Relaxed point defects in AgGaGe2O6 (C2/c)

Each is one defect in a periodic cell, named by the atoms that it adds and removes. Nearby atoms may have rearranged, and its site needn't be the most stable one. Unless it was free, the lattice is the bulk crystal's, which may come from another functional.

One O vacancy (Ag8Ga8Ge16O47, charge +2), loosely relaxed in r2SCAN:
79
Lattice="-9.9854 0 0.0313 -1.6437 8.9597 5.2634 1.6437 8.9597 -5.2634" pbc="T T T"
Ge -5.544 9.949 -4.483
Ag -3.763 7.141 -4.04
O -7.435 6.858 -3.909
O -0.574 6.963 -3.815
Ga 0.977 7.914 -3.796
Ge -1.65 9.937 -3.792
O 0.059 9.647 -3.316
O -6.106 9.185 -2.983
O -2.84 9.142 -2.727
O -0.536 4.444 -2.542
O -7.717 13.202 -2.52
O -0.512 13.532 -2.527
O -3.262 12.778 -1.956
O -3.32 3.775 -1.935
O -8.51 8.187 -1.904
Ge -6.742 8.049 -1.767
O -6.179 6.39 -1.578
O -3.128 6.56 -1.648
Ge -1.581 12.62 -1.451
O -6.152 15.305 -1.458
Ge -1.639 3.646 -1.406
Ga -4.519 5.306 -1.36
Ag -4.691 10.722 -1.422
Ge -2.58 8.159 -1.251
Ga 0.35 9.762 -1.314
Ga -4.486 14.234 -1.317
O -1.104 10.964 -1.221
Ag -9.428 15.258 -1.188
Ag -9.612 6.22 -1.107
O -8.013 10.826 -1.143
O -1.001 2.073 -0.966
Ge -7.484 12.494 -0.861
Ge -7.48 3.627 -0.788
O -0.897 8.265 -0.709
O -5.736 12.747 -0.669
O -8.179 1.86 -0.576
O -5.733 3.806 -0.614
O -6.419 8.771 -0.151
O -3.672 8.963 -0.104
O -1.354 4.644 0.047
O -1.355 13.448 0.113
O -8.579 13.473 0.139
O -8.539 4.6 0.21
O -4.13 5.279 0.628
O -9.243 9.549 0.665
O -4.197 14.109 0.654
Ge -7.482 9.82 0.842
O -3.652 2.637 1.111
Ge -2.451 5.42 1.199
O -6.924 11.438 1.227
O -3.843 11.487 1.169
Ge -2.521 14.225 1.184
Ga -5.202 3.744 1.333
Ag -5.436 7.219 1.312
Ga -0.477 8.146 1.273
Ag -10.322 11.613 1.344
Ga -5.374 12.601 1.294
Ag -10.341 2.665 1.405
Ge -3.384 9.841 1.411
O -6.602 2.469 1.457
O -8.883 7 1.55
O -1.991 7.063 1.531
Ge -8.356 14.251 1.781
Ge -8.276 5.358 1.875
O -1.676 9.737 1.907
O -6.51 5.149 1.986
O -6.596 14.019 1.972
O -7.222 9.057 2.492
O -4.336 9.013 2.648
O -9.366 13.109 2.784
O -10.058 8.414 3.293
Ge -8.31 7.998 3.418
O -4.638 6.509 3.818
Ga -1.366 9.759 3.797
Ag -6.247 10.737 3.825
Ge -4.114 8.122 4.184
O -2.394 8.38 4.775
O -8.02 8.708 5.11
O -5.215 9.042 5.214

One O vacancy (Ag8Ga8Ge16O47, charge +1, atomic moments summing to 0.8 μB), loosely relaxed in r2SCAN:
79
Lattice="-9.9854 0 0.0313 -1.6437 8.9597 5.2634 1.6437 8.9597 -5.2634" pbc="T T T"
Ge -5.984 9.932 -4.3
O -7.361 6.928 -4.024
Ag -3.797 7.191 -3.964
O -0.494 6.955 -3.759
Ga 1.05 7.949 -3.822
Ge -1.654 9.896 -3.773
O 0.068 9.662 -3.322
O -2.778 9.068 -2.683
O -0.559 4.425 -2.557
O -5.686 9.154 -2.646
O -7.738 13.231 -2.639
O -0.549 13.515 -2.514
O -3.324 3.766 -1.952
O -8.393 8.272 -1.941
O -3.324 12.77 -1.95
O -3.045 6.484 -1.561
Ge -6.653 8.119 -1.584
O -6.146 6.443 -1.517
Ge -1.629 12.599 -1.462
Ge -1.648 3.625 -1.411
Ag -4.604 10.78 -1.393
O -6.202 15.356 -1.413
Ga -4.534 5.313 -1.347
Ga 0.398 9.791 -1.311
O -8.004 10.885 -1.261
Ga -4.559 14.268 -1.302
Ag -9.548 6.224 -1.212
Ge -2.522 8.103 -1.203
O -1.095 10.966 -1.18
Ag -9.509 15.257 -1.238
O -8.109 1.9 -1.057
O -1.053 2.021 -1.027
Ge -7.519 12.547 -0.985
Ge -7.457 3.572 -0.896
O -5.721 3.861 -0.652
O -0.824 8.261 -0.712
O -5.786 12.768 -0.657
O -3.647 8.901 -0.088
O -1.351 4.505 0.105
O -8.54 4.563 0.084
O -6.425 8.786 0.059
O -8.568 13.493 0.081
O -1.395 13.455 0.09
O -6.538 17.751 0.061
O -4.141 5.232 0.66
O -9.208 9.587 0.681
O -4.215 14.13 0.663
Ge -7.482 9.805 1.067
O -3.883 11.459 1.095
O -6.844 2.54 1.206
O -3.757 2.584 1.181
Ge -2.449 5.367 1.186
Ge -2.532 14.243 1.182
Ag -9.971 2.429 1.265
Ga -5.311 3.703 1.323
O -8.889 6.969 1.33
Ga -0.431 8.109 1.259
O -6.939 11.433 1.349
Ag -10.289 11.652 1.338
Ga -5.405 12.601 1.303
Ag -5.404 7.159 1.359
Ge -3.382 9.829 1.4
O -1.969 7.018 1.472
Ge -8.314 5.365 1.705
Ge -8.336 14.314 1.702
O -1.668 9.713 1.867
O -6.568 5.145 2
O -6.588 14.07 1.964
O -4.361 9.025 2.634
O -7.26 9.04 2.684
O -9.36 13.25 2.72
O -10.073 8.335 3.273
Ge -8.352 8.071 3.692
Ga -1.325 9.791 3.748
O -4.676 6.519 3.834
Ag -6.275 10.769 3.953
Ge -4.122 8.137 4.167
O -2.409 8.382 4.74
O -5.236 9.01 5.23

One Ag vacancy (Ag7Ga8Ge16O48, charge -1), loosely relaxed in r2SCAN:
79
Lattice="-9.9854 0 0.0313 -1.6437 8.9597 5.2634 1.6437 8.9597 -5.2634" pbc="T T T"
O -7.541 9.649 -4.609
Ge -5.856 9.864 -4.131
Ag -3.753 7.213 -3.936
Ga -8.749 8.171 -3.923
O -0.289 6.974 -3.78
Ge -1.661 9.863 -3.736
O 0.027 9.647 -3.271
O -0.576 4.451 -2.576
O -5.569 8.974 -2.602
O -2.774 9.027 -2.634
O -0.587 13.46 -2.521
O -3.338 3.816 -1.969
O -8.332 8.281 -1.955
O -3.371 12.777 -1.96
O -3.047 6.496 -1.526
Ge -6.633 8.108 -1.482
Ge -1.678 12.571 -1.462
Ge -1.649 3.596 -1.445
Ga -4.559 5.323 -1.311
Ag 0.393 6.29 -1.331
Ga -9.562 9.802 -1.309
Ag -4.563 10.738 -1.289
Ga -4.602 14.281 -1.295
Ag -9.557 15.251 -1.287
Ge -7.486 3.614 -1.154
O -7.974 10.885 -1.234
Ge -7.515 12.559 -1.171
O -6.082 6.492 -1.142
Ge -2.511 8.107 -1.116
O -1.122 10.952 -1.149
O -6.109 15.46 -1.075
O -0.8 8.276 -0.672
O -5.795 3.818 -0.65
O -5.828 12.776 -0.641
O -8.576 4.5 -0.09
O -6.386 0.075 0.026
O -3.584 8.91 0.026
O -8.588 13.411 -0.037
O -1.359 4.42 0.083
O -6.364 8.974 0.057
O -1.412 13.446 0.071
O -4.149 5.154 0.658
O -9.185 9.604 0.683
O -4.182 14.127 0.674
Ge -7.481 9.854 1.113
O -3.91 11.425 1.056
O -3.858 2.521 1.194
Ge -2.444 5.285 1.168
O -8.875 6.932 1.212
Ge -2.489 14.312 1.173
O -8.866 15.938 1.162
Ga -5.405 3.661 1.326
Ag -5.396 7.156 1.327
Ga -0.407 8.1 1.307
Ag -10.391 11.627 1.338
Ga -5.405 12.617 1.326
O -1.922 6.926 1.433
O -6.951 2.523 1.464
Ge -8.359 5.289 1.482
Ge -3.323 9.854 1.549
Ge -8.314 14.315 1.474
O -6.903 11.429 1.598
O -6.655 5.157 1.996
O -1.617 9.601 1.965
O -6.623 14.128 1.979
O -9.447 4.436 2.57
O -7.219 8.913 2.635
O -4.441 8.967 2.599
O -9.394 13.459 2.582
O -10 8.274 3.32
O -4.717 6.487 3.808
Ge -8.293 8.108 3.775
O -9.687 10.958 3.783
O -2.835 10.88 3.868
Ga -1.24 9.804 3.953
Ag -6.243 10.739 3.953
Ge -4.171 8.107 4.141
O -2.469 8.284 4.604
O -5.234 8.973 5.26

One Ga vacancy (Ag8Ga7Ge16O48, charge -3), loosely relaxed in r2SCAN:
79
Lattice="-9.9854 0 0.0313 -1.6437 8.9597 5.2634 1.6437 8.9597 -5.2634" pbc="T T T"
O -1.981 8.824 -5.169
O -7.544 9.624 -4.521
Ge -5.797 9.763 -4.229
Ag -3.761 7.235 -3.933
Ga 1.231 8.094 -3.95
O -0.281 6.922 -3.764
O -5.277 11.375 -3.727
Ge -1.724 9.76 -3.638
O 0.023 9.625 -3.343
O -5.54 8.827 -2.697
O -7.672 13.408 -2.586
O -0.567 4.424 -2.497
O -2.827 9.034 -2.489
O -8.329 8.231 -1.988
O -3.457 3.819 -1.933
O -3.268 12.735 -1.949
O -3.271 6.572 -1.584
Ge -6.635 8.053 -1.557
O -7.956 10.899 -1.629
Ge -1.743 3.489 -1.545
Ge -1.562 12.677 -1.506
O -2.965 15.372 -1.453
Ga 0.423 9.732 -1.362
Ag -4.546 10.721 -1.38
Ga -4.662 5.298 -1.341
O -0.985 11.063 -1.342
Ga -4.499 14.257 -1.269
O -6.197 6.412 -1.154
Ge -7.601 3.717 -1.092
Ge -7.421 12.448 -1.052
O -1.211 1.938 -0.97
O -0.775 8.28 -0.982
O -5.889 15.533 -1.02
Ag 0.21 6.371 -0.942
Ge -2.498 8.012 -0.88
O -5.894 3.776 -0.656
O -5.706 12.78 -0.672
O -8.598 13.386 -0.104
O -1.49 4.449 -0.013
O -8.558 4.727 0.04
O -6.354 8.898 0.003
O -3.566 9.193 -0.01
O -1.338 13.418 0.1
O -9.135 9.759 0.522
O -4.277 5.067 0.611
O -4.114 14.066 0.709
O -2.299 7.105 0.883
Ge -2.585 5.402 0.988
Ge -7.488 9.82 1.027
O -3.885 2.413 1.124
O -6.927 11.487 1.107
Ge -2.426 14.253 1.229
O -8.884 15.882 1.167
Ag -0.412 2.719 1.317
Ga -5.401 3.565 1.329
Ag -5.403 7.143 1.327
Ag -0.412 11.498 1.316
Ga -5.404 12.633 1.327
Ge -8.385 14.252 1.436
O -3.882 11.487 1.546
Ge -3.319 9.822 1.632
Ge -8.222 5.401 1.675
O -8.508 7.105 1.78
O -6.694 14.064 1.947
O -6.528 5.067 2.045
O -1.674 9.761 2.144
O -2.249 4.726 2.623
O -9.471 13.415 2.564
O -4.455 8.9 2.656
O -7.243 9.197 2.671
Ge -8.308 8.014 3.542
Ag -11.015 6.371 3.603
O -10.032 8.281 3.647
Ga -11.233 9.732 4.03
Ag -6.262 10.722 4.04
O -9.823 11.062 4.01
Ge -4.175 8.054 4.214
O -2.482 8.23 4.649
O -7.979 9.036 5.151

One Ge vacancy (Ag8Ga8Ge15O48, charge -4), relaxed in r2SCAN:
79
Lattice="-9.9854 0 0.0313 -1.6437 8.9597 5.2634 1.6437 8.9597 -5.2634" pbc="T T T"
O -7.644 9.494 -4.682
Ag -4.264 7.312 -3.883
Ga -8.692 8.18 -3.934
O -0.328 7.078 -3.823
Ge -1.638 9.884 -3.715
O -2.185 11.542 -3.702
O 0.031 9.717 -3.194
O -2.681 8.862 -2.74
O -0.644 4.623 -2.553
O -5.409 8.883 -2.604
O -7.825 13.418 -2.604
O -0.601 13.439 -2.464
O -7.745 4.421 -2.35
O -3.331 3.797 -1.983
O -8.292 8.309 -1.94
O -3.453 12.814 -1.882
Ag -4.878 10.823 -1.846
Ge -1.64 3.58 -1.512
Ge -6.537 8.164 -1.548
Ge -1.745 12.525 -1.458
O -3.01 6.44 -1.406
O -6.314 15.294 -1.437
Ga -4.572 5.342 -1.321
Ag -9.307 6.244 -1.337
Ga -9.572 9.78 -1.252
O -8.056 10.963 -1.346
Ga -4.655 14.32 -1.26
Ge -2.503 8.092 -1.153
Ag -9.544 15.201 -1.196
O -6.095 6.505 -1.109
O -1.128 10.967 -0.978
Ge -7.572 12.597 -1.03
Ge -7.428 3.374 -0.665
O -5.668 3.886 -0.731
O -0.797 8.251 -0.674
O -5.855 12.756 -0.605
O -3.395 0.372 -0.126
O -3.548 8.984 -0.057
O -6.341 9.06 0.002
O -1.41 4.206 0.139
O -8.601 4.528 0.098
O -1.509 13.501 0.052
O -8.668 13.293 0.157
O -4.118 5.166 0.718
O -9.165 9.641 0.685
O -4.262 14.205 0.695
O -6.922 2.709 1.012
O -8.907 6.963 1.092
Ge -7.454 9.802 1.132
O -3.84 11.51 1.07
Ge -2.555 14.42 1.148
Ge -2.409 5.225 1.185
Ag -5.367 7.193 1.248
O -8.987 15.757 1.217
Ga -5.388 3.724 1.309
Ga -0.411 8.109 1.296
Ag -9.639 2.488 1.363
O -1.858 6.846 1.448
Ga -5.402 12.589 1.352
Ge -3.293 9.902 1.47
Ag -10.425 11.71 1.488
O -6.9 11.401 1.573
Ge -8.331 5.421 1.65
Ge -8.421 14.187 1.718
O -1.612 9.558 1.914
O -6.594 5.239 1.999
O -6.65 14.108 1.983
O -7.2 8.745 2.527
O -4.462 9.013 2.477
O -9.977 8.236 3.266
O -2.773 10.885 3.74
O -9.766 10.969 3.715
Ge -8.278 8.09 3.802
O -4.894 6.63 3.871
Ga -11.162 9.703 4.015
Ge -4.2 8.214 4.052
Ag -6.61 10.698 4.071
O -2.502 8.153 4.429
O -7.79 8.955 5.186

One Ge vacancy (Ag8Ga8Ge15O48, charge -3, atomic moments summing to 0.9 μB), relaxed in r2SCAN:
79
Lattice="-9.9854 0 0.0313 -1.6437 8.9597 5.2634 1.6437 8.9597 -5.2634" pbc="T T T"
O -7.729 9.567 -4.713
Ga 1.237 8.214 -4.004
O -0.378 7.124 -3.849
Ag -4.183 7.406 -3.709
Ge -1.629 9.948 -3.699
Ag -6.738 10.855 -3.264
O 0.035 9.739 -3.21
O -2.716 9.094 -2.608
O -0.67 4.683 -2.532
O -5.434 8.943 -2.544
O -0.657 13.598 -2.459
O -7.778 4.399 -2.443
O -3.346 3.856 -1.998
O -8.304 8.327 -1.961
O -3.43 12.791 -1.896
O -3.14 6.604 -1.606
Ge -1.663 3.608 -1.525
Ge -6.582 8.14 -1.515
O -6.331 15.217 -1.458
Ga -4.577 5.351 -1.369
Ag -4.617 10.722 -1.434
Ge -1.719 12.609 -1.44
Ag -9.314 6.259 -1.331
Ga -9.569 9.805 -1.28
O -7.999 10.936 -1.337
Ga -4.666 14.269 -1.276
O -6.133 6.478 -1.192
Ag -9.548 15.237 -1.188
Ge -2.509 8.162 -1.081
Ge -7.574 12.618 -1.07
O -1.064 11.051 -1.028
Ge -7.428 3.404 -0.821
O -5.684 3.914 -0.792
O -0.779 8.294 -0.712
O -5.862 12.742 -0.603
O -3.492 0.303 -0.061
O -8.594 4.452 0.045
O -3.54 9.064 0.024
O -6.279 17.721 0.003
O -1.43 4.19 0.124
O -6.375 8.963 0.07
O -8.687 13.316 0.101
O -1.519 13.537 0.089
O -4.134 5.211 0.656
O -9.16 9.625 0.676
O -4.292 14.244 0.688
O -6.771 2.563 0.811
Ge -2.419 5.233 1.139
O -8.896 6.921 1.099
O -3.881 11.531 1.054
O -1.905 6.891 1.199
Ge -7.467 9.794 1.175
Ge -2.592 14.456 1.16
O -9.007 15.803 1.214
Ga -5.359 3.744 1.265
Ag -5.369 7.167 1.279
Ga -0.406 8.102 1.262
O -3.784 2.654 1.431
Ag -0.463 11.693 1.404
Ga -5.445 12.602 1.359
Ge -8.369 5.335 1.598
Ge -3.296 9.972 1.618
O -6.917 11.394 1.591
Ge -8.439 14.219 1.664
O -1.595 9.555 1.913
O -6.678 14.124 1.932
O -6.631 5.122 1.968
O -4.513 9.031 2.514
O -9.503 4.388 2.599
O -7.244 8.807 2.637
O -10.024 8.18 3.25
O -2.817 10.896 3.598
O -9.743 10.928 3.656
O -4.95 6.625 3.815
Ge -8.339 7.982 3.788
Ga -11.174 9.722 3.991
Ge -4.262 8.203 4.08
Ag -6.818 10.589 4.265
O -2.55 8.172 4.411

One interstitial O atom (Ag8Ga8Ge16O49, charge -2), loosely relaxed in r2SCAN:
81
Lattice="-9.9854 0 0.0313 -1.6437 8.9597 5.2634 1.6437 8.9597 -5.2634" pbc="T T T"
O -4.723 8.916 -5.203
O -7.537 9.609 -4.592
Ge -5.826 9.822 -4.161
Ag -3.776 7.03 -3.958
Ga 1.217 8.072 -3.963
Ge -1.73 9.784 -3.741
O -6.622 7.257 -3.507
O -0.015 9.592 -3.31
O -2.816 8.857 -2.689
O -0.57 4.698 -2.614
O -0.582 13.346 -2.593
O -5.568 9.3 -2.487
O -3.312 3.816 -2.011
O -8.367 8.318 -1.969
O -3.441 12.725 -1.992
Ge -6.591 8.018 -1.714
Ge -1.597 3.699 -1.577
Ge -1.731 12.403 -1.617
O -3.01 6.407 -1.412
O -8.188 11.07 -1.427
Ga -4.587 5.298 -1.349
Ag -9.411 6.276 -1.297
Ga 0.396 9.755 -1.332
Ga -4.553 14.263 -1.287
Ag 0.29 15.232 -1.323
Ag -4.584 10.792 -1.164
O -1.215 10.784 -1.219
O -6.077 15.455 -1.221
Ge -2.526 8.051 -1.117
O -5.995 6.521 -0.997
Ge -7.567 12.647 -1.015
Ge -7.44 3.469 -0.944
O -0.814 8.192 -0.674
O -5.84 12.821 -0.655
O -5.708 3.776 -0.638
O -3.629 0.28 -0.15
O -6.447 8.928 -0.09
O -1.368 4.43 0.041
O -8.588 4.451 0.005
O -3.588 8.85 0.044
O -1.526 13.179 -0.028
O -8.597 13.656 0.013
O -4.078 14.05 0.623
O -4.147 5.12 0.669
O -9.204 9.619 0.652
O -2.527 16.207 0.887
Ge -7.47 9.802 1.026
Ge -2.265 14.428 1.011
O -6.998 2.552 1.133
Ge -2.46 5.29 1.141
O -8.854 6.96 1.172
O -3.944 11.358 1.167
Ga -5.399 3.675 1.319
Ag -5.405 7.206 1.318
Ga -0.409 8.097 1.299
O -6.977 11.46 1.278
Ga -5.402 12.673 1.296
O -0.406 15.111 1.295
O -3.864 2.5 1.441
Ag -10.372 2.658 1.359
Ag -10.373 11.659 1.373
Ge -8.338 5.337 1.546
O -1.883 6.888 1.52
Ge -3.358 9.764 1.584
Ge -8.532 14.435 1.644
O -6.639 5.135 1.975
O -1.62 9.594 1.95
O -6.711 14.056 2.01
O -7.228 9.011 2.623
O -9.438 4.522 2.662
O -4.379 8.911 2.721
O -9.282 13.256 2.744
O -9.982 8.235 3.308
O -4.738 6.473 3.636
Ge -8.268 8.116 3.743
O -9.657 10.849 3.836
Ag -6.175 10.819 3.795
Ga -1.24 9.759 3.92
O -2.688 11.027 3.936
Ge -4.21 8 4.34
O -2.44 8.314 4.594

One interstitial Ag atom (Ag9Ga8Ge16O48, charge +1), loosely relaxed in r2SCAN:
81
Lattice="-9.9854 0 0.0313 -1.6437 8.9597 5.2634 1.6437 8.9597 -5.2634" pbc="T T T"
O -1.978 9.002 -5.042
O -7.51 9.726 -4.59
Ge -5.825 9.834 -4.052
O -0.268 6.945 -3.96
Ga -8.679 8.146 -3.913
Ag -3.623 7.189 -3.842
O -5.312 11.459 -3.692
Ge -1.678 9.843 -3.46
O 0.074 9.57 -3.278
O -7.756 4.71 -2.631
O -5.557 8.898 -2.557
O -2.774 8.909 -2.401
O -3.427 3.812 -1.96
O -3.382 12.817 -2.002
O -8.308 8.219 -1.929
Ge -1.606 12.651 -1.924
Ge -1.676 3.524 -1.77
O -8.024 10.967 -1.528
O -1.004 11.016 -1.514
Ag 0.248 6.242 -1.445
Ge -6.625 8.096 -1.394
Ag 0.353 15.256 -1.433
Ga -4.633 5.283 -1.288
Ga -9.468 9.754 -1.315
Ag -4.649 10.683 -1.256
Ga -4.645 14.214 -1.255
Ge -7.543 3.689 -1.173
O -2.987 6.38 -1.201
Ge -7.52 12.59 -1.178
O -6.072 6.497 -1.012
O -3.03 15.298 -1.027
O -6.088 15.444 -1.013
Ge -2.495 8.036 -0.811
O -0.748 8.373 -0.65
O -5.853 3.759 -0.647
O -5.836 12.693 -0.637
O -1.361 4.339 -0.187
O -1.321 13.394 -0.235
O -8.614 4.521 -0.044
O -8.57 13.448 -0.032
O -6.366 0.104 0.072
O -6.378 9.073 0.078
O -3.664 8.898 0.231
Ag -2.391 11.221 0.168
O -4.216 5.089 0.642
Ge -2.46 5.385 0.748
O -9.149 9.696 0.689
O -4.218 13.948 0.693
Ge -2.464 14.292 0.831
O -1.9 7.007 1.125
O -8.78 16.024 1.091
Ag -0.463 2.711 1.24
O -8.796 7.043 1.192
Ge -7.464 9.84 1.239
Ga -5.471 3.66 1.328
Ga -10.325 8.162 1.343
Ag -10.017 11.784 1.272
O -3.836 2.535 1.442
Ag -5.396 7.121 1.406
Ga -5.525 12.613 1.375
Ge -8.331 5.394 1.476
O -4.109 11.243 1.511
Ge -8.296 14.401 1.451
O -7.06 11.505 1.557
Ge -3.435 9.639 1.919
O -6.653 5.197 2.016
O -1.648 9.512 2.021
O -6.625 14.205 2.001
O -2.138 4.652 2.39
O -2.203 13.338 2.394
O -9.416 4.565 2.597
O -7.193 8.951 2.747
O -4.506 8.648 2.881
O -9.956 8.277 3.342
O -9.777 11.063 3.679
O -2.87 10.807 3.822
Ge -8.27 8.094 3.862
Ga -11.171 9.786 3.97
Ag -6.156 10.725 4.092
Ge -4.156 7.991 4.534
O -2.408 8.289 4.657

One interstitial Ga atom (Ag8Ga9Ge16O48, charge +3), loosely relaxed in r2SCAN:
81
Lattice="-9.9854 0 0.0313 -1.6437 8.9597 5.2634 1.6437 8.9597 -5.2634" pbc="T T T"
O -7.581 9.704 -4.554
Ge -5.847 9.892 -4.226
Ag -3.926 7.147 -4.003
Ga -8.747 8.19 -3.859
O -7.094 7.16 -3.832
Ge -1.709 9.777 -3.713
O -0.19 6.881 -3.649
O -2.242 11.454 -3.578
O -0.029 9.661 -3.209
O -2.738 8.704 -2.755
O -5.526 9.163 -2.633
O -7.753 4.552 -2.496
O -3.318 3.65 -2.016
O -3.469 12.832 -1.958
O -8.343 8.364 -1.923
Ge -1.734 12.434 -1.838
Ge -6.603 8.098 -1.689
Ge -1.602 3.538 -1.581
Ag 0.394 6.208 -1.427
O -6.014 6.47 -1.436
Ag -4.638 10.791 -1.359
O -8.242 11.117 -1.378
Ga -4.487 5.226 -1.342
O -2.835 6.234 -1.311
Ag 0.351 15.23 -1.298
Ge -2.442 7.927 -1.182
Ga -9.577 9.776 -1.242
Ga -4.688 14.249 -1.228
O -6.174 15.447 -1.077
Ge -7.62 12.7 -1.007
Ge -7.526 3.661 -0.896
O -1.265 10.952 -0.923
O -3.017 15.401 -0.907
O -0.778 8.265 -0.657
O -5.769 3.854 -0.631
O -5.885 12.736 -0.631
O -3.677 8.684 -0.161
O -3.582 0.215 -0.096
O -6.326 8.866 -0.065
O -1.559 13.241 -0.101
O -1.318 4.392 -0.032
O -8.597 4.727 0.033
O -8.608 13.619 0.166
O -4.144 5.107 0.653
O -9.118 9.614 0.692
O -4.251 14.011 0.708
Ge -2.539 14.464 0.815
Ga -1.875 11.64 0.929
Ge -2.414 5.361 0.997
O -3.81 11.211 1.005
O -7.061 2.638 1.147
Ge -7.364 9.659 1.097
Ag -5.5 7.026 1.172
Ga -5.458 3.728 1.344
Ga -0.415 8.153 1.296
Ga -5.417 12.544 1.314
Ag -10.369 2.73 1.412
O -1.911 6.978 1.449
Ge -3.446 9.49 1.382
O -6.885 11.316 1.431
O -8.802 7.119 1.524
Ag -9.41 11.67 1.477
Ge -8.369 5.435 1.643
O -1.703 9.8 1.718
Ge -8.27 14.465 1.768
O -6.565 14.033 2.009
O -6.655 5.228 2.056
O -2.243 13.067 2.289
O -2.214 4.497 2.59
O -4.439 8.661 2.551
O -9.494 4.609 2.711
O -7.144 8.887 2.68
O -10.106 8.429 3.285
Ge -8.379 8.063 3.657
O -9.819 11.09 3.829
Ag -6.423 10.781 3.961
O -2.833 10.829 4.001
Ga -11.235 9.834 4.058
Ge -4.152 8.135 4.221
O -2.454 8.248 4.677
O -8.092 9.026 5.176

One interstitial Ga atom (Ag8Ga9Ge16O48, charge +1), loosely relaxed in r2SCAN:
81
Lattice="-9.9854 0 0.0313 -1.6437 8.9597 5.2634 1.6437 8.9597 -5.2634" pbc="T T T"
O -4.688 9.107 -5.15
O -7.521 9.65 -4.536
Ge -5.841 9.881 -4.052
O -7.059 7.017 -3.949
Ag -3.953 7.147 -3.876
Ga -8.681 8.106 -3.94
Ge -1.694 9.722 -3.664
O -5.362 11.518 -3.715
O -2.249 11.405 -3.578
O 0.015 9.528 -3.263
O -2.692 8.665 -2.678
O -7.724 13.306 -2.551
O -0.738 13.48 -2.584
O -0.585 4.514 -2.495
O -5.526 8.993 -2.529
O -8.341 8.209 -1.956
O -3.476 12.845 -1.954
O -3.379 3.784 -1.944
Ge -1.801 12.26 -1.796
Ge -6.628 8.036 -1.521
Ge -1.685 3.617 -1.437
O -7.99 10.826 -1.439
Ag -8.602 15.211 -1.423
Ga -4.605 5.277 -1.28
Ag -9.546 6.282 -1.265
Ga -9.54 9.688 -1.269
Ag -4.649 10.813 -1.276
Ga -4.586 14.362 -1.275
O -6.119 6.412 -1.163
O -3.018 6.361 -1.215
Ge -7.555 3.646 -1.102
O -1.097 10.827 -1.11
O -6.068 15.588 -1.106
Ge -2.491 8.012 -1.017
Ge -7.469 12.418 -0.967
Ga -0.914 14.962 -1.015
O -5.852 3.785 -0.606
O -0.774 8.215 -0.618
O -5.789 12.86 -0.616
O -3.633 0.176 -0.055
O -3.559 9.086 -0.096
O -1.59 13.302 -0.137
O -8.65 4.476 0.009
O -1.419 4.403 0.139
O -6.38 8.837 0.065
O -8.631 13.279 0.081
O -4.238 5.074 0.688
O -9.143 9.591 0.689
O -4.205 14.212 0.694
Ge -2.534 5.395 1.087
Ge -7.435 9.791 1.1
O -6.917 11.452 1.226
O -3.798 11.573 1.174
Ge -2.507 14.147 1.165
O -1.71 15.709 1.162
O -8.961 6.913 1.341
Ag -5.317 7.162 1.324
Ga -0.431 8.15 1.35
Ag -10.358 11.645 1.259
Ga -5.388 12.64 1.322
Ag -0.469 2.633 1.395
Ga -5.529 3.729 1.378
O -2.065 7.049 1.376
Ge -3.295 9.924 1.46
Ge -8.336 14.286 1.543
Ge -8.382 5.289 1.568
O -6.669 5.256 2.006
O -1.617 9.674 1.966
O -6.635 14.059 2.015
O -4.44 9.083 2.521
O -9.473 13.467 2.625
O -7.125 9.07 2.706
O -9.921 8.46 3.319
O -4.581 6.603 3.824
Ge -8.224 8.277 3.823
O -9.678 10.971 3.868
Ga -11.214 9.86 3.989
Ag -6.298 10.865 3.98
Ge -4.171 8.328 4.097
O -2.799 10.948 4.064
O -2.494 8.474 4.636

One interstitial Ga atom (Ag8Ga9Ge16O48, charge +2, atomic moments summing to 0.8 μB), loosely relaxed in r2SCAN:
81
Lattice="-9.9854 0 0.0313 -1.6437 8.9597 5.2634 1.6437 8.9597 -5.2634" pbc="T T T"
O -7.563 9.586 -4.576
Ge -5.863 9.906 -4.16
O -7.099 6.98 -4.039
Ag -3.981 7.14 -3.902
Ga -8.685 8.079 -3.928
Ge -1.685 9.749 -3.668
O -2.191 11.452 -3.578
O 0.016 9.47 -3.302
O -2.693 8.656 -2.72
O -5.551 9.011 -2.621
O -7.749 13.357 -2.492
O -0.578 4.479 -2.418
O -8.342 8.192 -1.967
O -3.371 3.768 -1.9
O -3.471 12.83 -1.938
Ge -1.772 12.287 -1.815
Ge -6.613 8.047 -1.589
O -8.006 10.853 -1.462
Ge -1.693 3.56 -1.371
O -6.13 6.382 -1.392
Ga -4.583 5.256 -1.261
Ga -9.525 9.686 -1.29
Ag -4.696 10.8 -1.307
Ga -4.592 14.331 -1.26
Ag -8.724 15.218 -1.329
Ag -9.567 6.28 -1.242
O -1.073 10.824 -1.174
O -2.992 6.378 -1.067
Ge -2.481 8.056 -1.052
O -6.066 15.56 -1.101
Ge -7.572 3.649 -1.031
Ga -1.118 15.036 -0.956
Ge -7.47 12.427 -0.915
O -5.858 3.813 -0.582
O -0.768 8.212 -0.631
O -5.772 12.858 -0.617
O -3.636 0.244 -0.071
O -3.528 9.13 -0.118
O -1.575 13.274 -0.13
O -8.651 4.537 0.047
O -6.357 8.795 0.015
O -6.325 0.141 0.059
O -8.592 13.377 0.106
O -1.463 4.341 0.218
O -4.257 5.108 0.716
O -9.128 9.582 0.669
O -4.184 14.215 0.728
O -1.617 15.573 1.043
Ge -2.54 5.468 1.059
Ge -7.412 9.752 1.06
O -6.903 11.426 1.133
Ag -10.259 11.644 1.235
O -3.751 11.622 1.212
Ge -2.501 14.032 1.214
Ag -5.343 7.159 1.293
Ga -5.373 12.635 1.32
Ga -5.534 3.747 1.401
O -8.907 6.964 1.388
Ga -10.394 8.16 1.376
Ge -3.258 9.963 1.438
Ag -10.368 2.628 1.459
O -7.022 2.57 1.522
O -1.99 7.06 1.516
Ge -8.39 5.321 1.629
Ge -8.312 14.3 1.655
O -6.665 5.267 2.033
O -1.585 9.721 1.962
O -6.595 14.016 2.029
O -4.465 9.135 2.452
O -9.462 13.383 2.644
O -7.121 9.05 2.672
O -2.469 4.715 2.756
O -9.938 8.414 3.335
O -4.594 6.663 3.816
Ge -8.22 8.235 3.784
Ag -6.389 10.878 3.949
Ge -4.217 8.418 4.039
Ga -1.233 9.823 3.95
O -9.684 10.952 4.039
O -2.822 10.877 4.125
O -2.5 8.291 4.507
